Relaxed crystal structures

HoPdIn (P-62m), relaxed in r2SCAN:
{"group": "P-62m", "cell": {"a": 7.667, "c": 3.776}, "sites": [["Ho", "3f", 0.4072, 0, 0], ["Pd", "1a", 0, 0, 0], ["Pd", "2d", "1/3", "2/3", 0.5], ["In", "3g", 0.7393, 0, 0.5]]}

LiPd3Si2 (Imm2), relaxed in r2SCAN:
{"group": "Imm2", "cell": {"a": 7.112, "b": 9.469, "c": 5.6}, "sites": [["Li", "2a", 0, 0, 0], ["Li", "2b", 0, 0.5, 0.4046], ["Pd", "4c", 0.2071, 0, 0.4912], ["Pd", "8e", 0.1979, 0.2493, 0.2282], ["Si", "4d", 0, 0.198, 0.564], ["Si", "4d", 0, 0.3558, 0.9221]]}

LiPd3Si2 (P21/m), relaxed in r2SCAN:
{"group": "P2_1/m", "cell": {"a": 5.271, "b": 4.09, "c": 7.552, "beta": 89.81}, "sites": [["Li", "2e", 0.0295, 0.25, 0.7262], ["Pd", "2e", 0.5228, 0.25, 0.7853], ["Pd", "2e", 0.1746, 0.25, 0.0685], ["Pd", "2e", 0.7149, 0.25, 0.4334], ["Si", "2e", 0.7039, 0.25, 0.0996], ["Si", "2e", 0.2398, 0.25, 0.391]]}

Ba2SrPd (Pnma), relaxed in r2SCAN:
{"group": "Pnma", "cell": {"a": 8.264, "b": 11.366, "c": 7.485}, "sites": [["Ba", "8d", 0.1675, 0.0766, 0.3175], ["Sr", "4c", 0.0573, 0.25, 0.8268], ["Pd", "4c", 0.8806, 0.25, 0.4579]]}

Mg3Pd3Zn2 (Immm), relaxed in r2SCAN:
{"group": "Immm", "cell": {"a": 3.521, "b": 4.123, "c": 16.914}, "sites": [["Mg", "2a", 0, 0, 0], ["Mg", "4j", 0.5, 0, 0.3754], ["Pd", "2c", 0.5, 0.5, 0], ["Pd", "4j", 0.5, 0, 0.133], ["Zn", "4i", 0, 0, 0.2487]]}

Mg3Pd3Zn2 (R3m), relaxed in r2SCAN:
{"group": "R3m", "cell": {"a": 8.839, "c": 5.487}, "sites": [["Zn", "3a", 0, 0, 0], ["Zn", "3a", 0, 0, 0.5292], ["Mg", "9b", 0.4901, 0.5099, -0.0531], ["Pd", "9b", 0.4902, 0.5098, 0.4451]]}

BaPd2Se4 (P21/m), relaxed in r2SCAN:
{"group": "P2_1/m", "cell": {"a": 6.989, "b": 7.133, "c": 7.659, "beta": 109.74}, "sites": [["Ba", "2e", 0.2845, 0.25, 0.4925], ["Pd", "2a", 0, 0, 0], ["Pd", "2e", 0.5167, 0.25, 0.0102], ["Se", "2e", 0.0424, 0.25, 0.7959], ["Se", "2e", 0.7877, 0.25, 0.4921], ["Se", "4f", 0.3707, 0.004, 0.1502]]}
